Relaxed structures: I41/amd Sn(110) on Fm-3m TaC(100)

9 cells of Sn(110) on 12 of TaC(100), with [1-13] along [011]; the film is strained by +1.5% and −0.9% in the plane and −0.1% along its normal. The learned potential PET-MAD placed the film on the substrate, for up to three pairs of terminations. DFT then relaxed up to 6 Å on each side of the interface, with the rest of the substrate held and the rest of the film rigid, and the same atoms of each slab alone.

The interface (C72Sn54Ta72), relaxed in r2SCAN+rVV10:
198
Lattice="-6.3008 0 0 -3.1504 -18.9023 0 0 0 38.4" pbc="T T F"
C -9.447 -18.9 7.199
C -6.297 -18.9 7.199
C -6.297 -15.749 7.199
C -3.147 -15.749 7.199
C -6.297 -12.599 7.199
C -3.147 -12.599 7.199
C -6.297 -9.448 7.199
C -3.147 -9.448 7.199
C -6.297 -6.298 7.199
C -3.147 -6.298 7.199
C -6.297 -3.148 7.199
C -3.147 -3.148 7.199
Ta -7.872 -17.323 7.421
Ta -4.721 -17.323 7.421
Ta -7.872 -14.173 7.421
Ta -4.721 -14.173 7.421
Ta -7.872 -11.022 7.421
Ta -4.721 -11.022 7.421
Ta -4.721 -7.872 7.421
Ta -1.571 -7.872 7.421
Ta -4.721 -4.722 7.421
Ta -1.571 -4.722 7.421
Ta -4.721 -1.571 7.421
Ta -1.571 -1.571 7.421
C -7.875 -17.327 9.479
C -4.725 -17.327 9.479
C -7.875 -14.176 9.479
C -4.725 -14.176 9.479
C -7.875 -11.026 9.479
C -4.725 -11.026 9.479
C -4.725 -7.875 9.479
C -1.575 -7.875 9.479
C -4.725 -4.725 9.479
C -1.575 -4.725 9.479
C -4.725 -1.575 9.479
C -1.575 -1.575 9.479
Ta -6.3 -15.752 9.558
Ta -3.15 -15.752 9.558
Ta -6.3 -12.602 9.558
Ta -3.15 -12.602 9.558
Ta -6.3 -9.451 9.558
Ta -3.15 -9.451 9.558
Ta -6.3 -6.301 9.558
Ta -3.15 -6.301 9.558
Ta -6.3 -3.151 9.558
Ta -3.15 -3.151 9.558
Ta -3.15 0 9.558
Ta 0 0 9.558
Ta -7.876 -17.327 11.73
Ta -4.726 -17.327 11.73
C -6.301 -15.752 11.73
C -3.15 -15.752 11.73
Ta -7.876 -14.177 11.73
Ta -4.726 -14.177 11.73
C -6.301 -12.602 11.73
C -3.15 -12.602 11.73
Ta -7.876 -11.026 11.73
Ta -4.726 -11.026 11.73
C -6.301 -9.451 11.73
C -3.15 -9.451 11.73
Ta -4.726 -7.876 11.73
Ta -1.575 -7.876 11.73
C -6.301 -6.301 11.73
C -3.15 -6.301 11.73
Ta -4.726 -4.726 11.73
Ta -1.575 -4.726 11.73
C -6.301 -3.15 11.73
C -3.15 -3.15 11.73
Ta -4.726 -1.575 11.73
Ta -1.575 -1.575 11.73
C -3.15 0 11.73
C 0 0 11.73
C -7.874 -17.33 13.945
C -4.726 -17.327 13.939
C -7.874 -14.177 13.938
C -4.726 -14.175 13.945
C -7.875 -11.027 13.933
C -4.726 -11.027 13.937
C -1.575 -7.876 13.939
C -4.725 -4.729 13.944
C -1.575 -4.726 13.938
C -4.724 -1.574 13.937
C -1.578 -1.576 13.933
Ta -3.151 -18.9 13.98
Ta -6.299 -15.754 13.985
Ta -3.149 -15.753 13.985
Ta -6.303 -12.6 13.987
Ta -3.151 -12.603 13.976
Ta -3.149 -9.452 13.983
Ta -6.299 -9.448 13.984
C -4.724 -7.874 13.95
Ta -6.302 -6.297 13.988
Ta -3.147 -6.305 13.985
Ta -6.303 -3.151 13.983
Ta -3.152 -3.154 13.981
Ta -3.146 -0.003 13.988
Ta -7.888 -17.311 16.174
Ta -4.712 -17.325 16.163
C -6.301 -15.753 16.193
C -3.15 -15.752 16.209
Ta -7.889 -14.18 16.165
Ta -4.717 -14.194 16.175
C -6.3 -12.604 16.207
C -3.151 -12.602 16.183
Ta -7.879 -11.017 16.154
Ta -4.716 -11.024 16.161
C -6.297 -9.457 16.198
C -3.151 -9.443 16.198
Ta -4.728 -7.88 16.18
Ta -1.566 -7.879 16.168
C -6.301 -6.299 16.209
C -3.15 -6.302 16.206
Ta -4.73 -4.72 16.175
Ta -1.579 -4.722 16.167
C -6.299 -3.159 16.195
C -3.153 -3.145 16.197
Ta -4.737 -1.581 16.16
Ta -1.56 -1.59 16.156
C -3.151 -0.001 16.207
C 0 0 16.19
Ta -6.29 -15.753 18.319
Ta -3.147 -15.745 18.326
Ta -6.31 -12.598 18.296
Ta -3.151 -12.588 18.334
Ta -6.303 -9.478 18.329
Ta -3.131 -9.462 18.306
Ta -6.304 -6.309 18.328
Ta -3.139 -6.278 18.332
Ta -6.314 -3.149 18.317
Ta -3.153 -3.129 18.331
Ta -3.147 -0.007 18.292
Ta -0.011 -0.021 18.328
C -4.732 -17.326 18.441
C -7.871 -14.175 18.429
C -7.886 -11.028 18.411
C -4.719 -11.035 18.438
C -1.565 -7.893 18.425
C -1.585 -4.712 18.422
C -4.738 -1.566 18.444
C -1.573 -1.577 18.424
C -7.864 -17.346 18.465
C -4.718 -14.168 18.485
C -4.737 -7.863 18.505
C -4.707 -4.736 18.463
Sn -7.893 -16.682 20.951
Sn -5.26 -14.75 21.038
Sn -4.168 -8.419 20.986
Sn -1.693 -6.346 21.096
Sn -5.772 -4.219 21.076
Sn -6.651 -10.483 21.187
Sn -3.183 -2.208 21.232
Sn -0.72 -0.051 21.245
Sn -2.742 -12.498 21.267
Sn -6.496 -18.624 22.946
Sn -5.39 -12.394 23.036
Sn -4.381 -6.073 22.97
Sn -3.992 -16.561 23.092
Sn -7.898 -14.435 23.109
Sn -6.86 -8.172 23.11
Sn -1.904 -4.051 23.105
Sn -5.761 -1.89 23.123
Sn -2.906 -10.22 23.18
Sn -6.178 -15.867 25.138
Sn -8.65 -17.929 25.209
Sn -3.713 -13.745 25.204
Sn -7.579 -11.647 25.201
Sn -5.136 -9.516 25.21
Sn -2.711 -7.439 25.186
Sn -6.471 -5.32 25.18
Sn -4.096 -3.258 25.203
Sn -1.674 -1.119 25.198
Sn -5.186 -17.821 27.234
Sn -2.736 -15.721 27.234
Sn -6.586 -13.62 27.234
Sn -4.136 -11.52 27.234
Sn -1.686 -9.42 27.234
Sn -5.536 -7.32 27.234
Sn -3.086 -5.219 27.234
Sn -0.636 -3.119 27.234
Sn -4.486 -1.019 27.234
Sn -3.269 -18.883 29.369
Sn -7.119 -16.782 29.369
Sn -4.669 -14.682 29.369
Sn -2.218 -12.582 29.369
Sn -6.069 -10.482 29.369
Sn -3.619 -8.381 29.369
Sn -1.168 -6.281 29.369
Sn -5.019 -4.181 29.369
Sn -2.569 -2.081 29.369
Sn -6.404 -18.877 31.351
Sn -3.954 -16.777 31.351
Sn -7.804 -14.677 31.351
Sn -5.354 -12.576 31.351
Sn -2.904 -10.476 31.351
Sn -6.754 -8.376 31.351
Sn -4.304 -6.275 31.351
Sn -1.853 -4.175 31.351
Sn -5.704 -2.075 31.351

The strained slab of I41/amd Sn(110) alone (Sn54), relaxed in r2SCAN+rVV10:
54
Lattice="-6.3008 0 0 -3.1504 -18.9023 0 0 0 24" pbc="T T F"
Sn -7.83 -16.91 6.864
Sn -5.382 -14.809 6.864
Sn -2.929 -12.709 6.864
Sn -6.781 -10.609 6.865
Sn -4.329 -8.51 6.864
Sn -1.88 -6.409 6.863
Sn -5.731 -4.309 6.864
Sn -3.281 -2.208 6.864
Sn -0.831 -0.108 6.865
Sn -6.46 -18.731 8.781
Sn -4.009 -16.629 8.78
Sn -7.86 -14.53 8.782
Sn -5.409 -12.429 8.781
Sn -2.959 -10.33 8.782
Sn -6.81 -8.229 8.78
Sn -4.359 -6.13 8.78
Sn -1.909 -4.029 8.78
Sn -5.76 -1.929 8.781
Sn -8.688 -17.993 10.961
Sn -6.237 -15.892 10.961
Sn -3.787 -13.792 10.961
Sn -7.637 -11.692 10.961
Sn -5.188 -9.592 10.961
Sn -2.738 -7.492 10.961
Sn -6.589 -5.392 10.962
Sn -4.139 -3.292 10.961
Sn -1.687 -1.191 10.961
Sn -5.09 -17.818 12.995
Sn -2.64 -15.718 12.995
Sn -6.49 -13.618 12.995
Sn -4.04 -11.518 12.995
Sn -1.59 -9.417 12.995
Sn -5.44 -7.317 12.995
Sn -2.99 -5.217 12.995
Sn -0.54 -3.116 12.995
Sn -4.39 -1.016 12.995
Sn -3.173 -18.88 15.13
Sn -7.023 -16.78 15.13
Sn -4.573 -14.68 15.13
Sn -2.123 -12.579 15.13
Sn -5.973 -10.479 15.13
Sn -3.523 -8.379 15.13
Sn -1.072 -6.279 15.13
Sn -4.923 -4.178 15.13
Sn -2.473 -2.078 15.13
Sn -6.308 -18.874 17.111
Sn -3.858 -16.774 17.111
Sn -7.708 -14.674 17.111
Sn -5.258 -12.574 17.111
Sn -2.808 -10.473 17.111
Sn -6.658 -8.373 17.111
Sn -4.208 -6.273 17.111
Sn -1.758 -4.173 17.111
Sn -5.608 -2.072 17.111
